Relaxed crystal structures

LiIrAl2 (Fm-3m), relaxed in r2SCAN+rVV10:
{"group": "Fm-3m", "cell": {"a": 5.991}, "sites": [["Ir", "4a", 0, 0, 0], ["Li", "4b", 0.5, 0.5, 0.5], ["Al", "8c", 0.25, 0.25, 0.25]]}

MgIrAl2 (Fm-3m), relaxed in r2SCAN+rVV10:
{"group": "Fm-3m", "cell": {"a": 6.153}, "sites": [["Ir", "4a", 0, 0, 0], ["Mg", "4b", 0.5, 0.5, 0.5], ["Al", "8c", 0.25, 0.25, 0.25]]}

IrZnAl2 (Fm-3m), relaxed in r2SCAN+rVV10:
{"group": "Fm-3m", "cell": {"a": 6.042}, "sites": [["Ir", "4a", 0, 0, 0], ["Zn", "4b", 0.5, 0.5, 0.5], ["Al", "8c", 0.25, 0.25, 0.25]]}

IrCuAl2 (Fm-3m), relaxed in r2SCAN+rVV10:
{"group": "Fm-3m", "cell": {"a": 5.958}, "sites": [["Ir", "4a", 0, 0, 0], ["Cu", "4b", 0.5, 0.5, 0.5], ["Al", "8c", 0.25, 0.25, 0.25]]}

MgIrAl2 (P4/mmm), relaxed in r2SCAN+rVV10:
{"group": "P4/mmm", "cell": {"a": 2.883, "c": 7.802}, "sites": [["Ir", "1a", 0, 0, 0], ["Mg", "1b", 0, 0, 0.5], ["Al", "2h", 0.5, 0.5, 0.2046]]}

IrZnAl2 (P4/mmm), relaxed in r2SCAN+rVV10:
{"group": "P4/mmm", "cell": {"a": 2.878, "c": 6.902}, "sites": [["Ir", "1a", 0, 0, 0], ["Zn", "1b", 0, 0, 0.5], ["Al", "2h", 0.5, 0.5, 0.2311]]}

IrBe2Al (Fm-3m), relaxed in r2SCAN+rVV10:
{"group": "Fm-3m", "cell": {"a": 5.588}, "sites": [["Ir", "4a", 0, 0, 0], ["Al", "4b", 0.5, 0.5, 0.5], ["Be", "8c", 0.25, 0.25, 0.25]]}

ScIrAl2 (Fm-3m), relaxed in r2SCAN+rVV10:
{"group": "Fm-3m", "cell": {"a": 6.247}, "sites": [["Ir", "4a", 0, 0, 0], ["Sc", "4b", 0.5, 0.5, 0.5], ["Al", "8c", 0.25, 0.25, 0.25]]}
